Relaxed structures from a DFT study of gaseous ZrCl3(OtBu); name: (tert-butoxo)trichlorozirconium

They can include metastable forms and fragments. An ion may have rearranged or come apart. Learned potentials proposed many of the starting structures.

The neutral form of ZrCl3(OtBu) (4 C, 3 Cl, 9 H, 1 O and 1 Zr atoms, singlet), relaxed in ωB97X-D3(BJ):
18
pbc="F F F"
Zr 1.097 2.437 -0.5
Cl 1.069 3.654 1.501
Cl 3.296 2.106 -1.24
Cl -0.178 3.504 -2.15
C -0.812 -0.462 1.516
C -0.234 -0.515 0.103
C 0.889 -1.544 -0.008
C -1.322 -0.753 -0.942
O 0.341 0.772 -0.168
H -1.587 0.317 1.585
H -1.265 -1.43 1.78
H -0.021 -0.235 2.246
H 1.684 -1.326 0.722
H 0.502 -2.556 0.188
H 1.327 -1.527 -1.018
H -1.802 -1.73 -0.778
H -2.093 0.03 -0.88
H -0.891 -0.742 -1.955

The cation of ZrCl3(OtBu) (4 C, 3 Cl, 9 H, 1 O and 1 Zr atoms, charge +1, doublet), relaxed in ωB97X-D3(BJ):
18
pbc="F F F"
Zr 0.762 2.661 0.494
Cl 3.015 2.338 0.196
Cl -0.144 4.139 -1.003
Cl 0.232 3.175 2.663
C -0.96 -1.085 1.14
C -0.367 -0.422 -0.09
C 1.228 -1.185 -0.269
C -1.047 -0.671 -1.425
O 0.017 0.831 0.097
H -1.955 -0.635 1.3
H -1.089 -2.165 0.989
H -0.35 -0.9 2.035
H 1.745 -1.005 0.679
H 0.938 -2.229 -0.438
H 1.69 -0.694 -1.132
H -1.187 -1.744 -1.607
H -2.04 -0.193 -1.374
H -0.488 -0.218 -2.256

The anion of ZrCl3(OtBu) (4 C, 3 Cl, 9 H, 1 O and 1 Zr atoms, charge -1, doublet), relaxed in ωB97X-D3(BJ):
18
pbc="F F F"
Zr -0.575 1.683 1.999
Cl -2.945 1.091 1.717
Cl -0.877 4.097 1.663
Cl 1.074 1.753 3.806
C 1.675 -0.842 -0.54
C 0.214 -0.436 -0.312
C -0.251 0.533 -1.407
C -0.693 -1.673 -0.281
O 0.122 0.201 0.937
H 2.011 -1.503 0.274
H 1.802 -1.368 -1.502
H 2.318 0.053 -0.539
H 0.371 1.443 -1.395
H -1.297 0.831 -1.224
H -0.186 0.074 -2.408
H -1.727 -1.366 -0.058
H -0.676 -2.211 -1.244
H -0.361 -2.36 0.514
